Tetragonal Ca2Pd4SnGeSi2 from first principles

Ca2Pd4SnGeSi2 was modelled from CaPd2GeSi (I4mm; itself a constructed crystal) by making a 1 + 1 superlattice of Ge and Sn (001) planes.

Structure relaxed by r2SCAN in our DFT code. Relaxed separately: the hybrid HSE06 (our DFT code), the machine-learned potential MACE-MPA-0 and the hybrid HISS (our DFT code).

Computing times, on virtual CPUs of a shared Intel Xeon server
Method | k-points | One run
r2SCAN (our DFT code) | 7×7×3 | 97 s on 1 CPU
r2SCAN (VASP) | 7×7×3 | not given
rMS-RPBEl (VASP) | 7×7×3 | not given
HSE06 (our DFT code) | 7×7×3 | 93 s on 6 CPUs
HISS (our DFT code) | 7×7×3 | 90 s on 6 CPUs
MACE-MPA-0 | n/a | under 1 s on 1 CPU
One run is the wall time to compute the 10-atom cell from scratch, at fixed geometry with those k-points, plus any analysis of its bands, orbitals and charges, which differs between methods.

HSE06 tends to make a metal's bands too wide and its moments too large, so a GGA is often nearer to measurement. HISS tends to make a metal's bands too wide and its moments too large, so a GGA is often nearer to measurement. HISS is a doubly range-separated hybrid on PBE, with exact exchange only at middle range. The density of states is a broadened average over interpolated bands, and can be 20% or more from the value at the Fermi level itself. The k-mesh alone can make changes of about 3% in the density of states, so its trend here is hardly resolved.

The crystal is tetragonal (P4mm). Its primitive cell in POSCAR format:
Ca2Pd4SnGeSi2
1.0
4.3107 0 0
0 4.3107 0
0 0 10.2021
Si Ca Sn Ge Pd
2 2 1 1 4
Direct
0 0 0.3786
0.5 0.5 0.8579
0.5 0.5 0.5038
0 0 0.9867
0.5 0.5 0.1167
0 0 0.6185
0 0.5 0.2701
0.5 0 0.7491
0.5 0 0.2701
0 0.5 0.7491

Formation energy (eV/atom): r2SCAN gives −0.752, HSE06 gives −0.811, MACE-MPA-0 gives −0.738
Volume per atom (Å³): r2SCAN gives 18.96, HSE06 gives 19.03, MACE-MPA-0 gives 19.27, HISS gives 18.92
Bulk modulus (GPa): MACE-MPA-0 gives 83
Density of states within 0.4 eV of E_F (states/eV per atom): r2SCAN gives 0.48, HSE06 gives 0.39, HISS gives 0.37

It has no band gap in r2SCAN. It has none in HSE06 or HISS either.

At 0 K, PBEsol in our DFT code finds no imaginary vibration at the zone centre.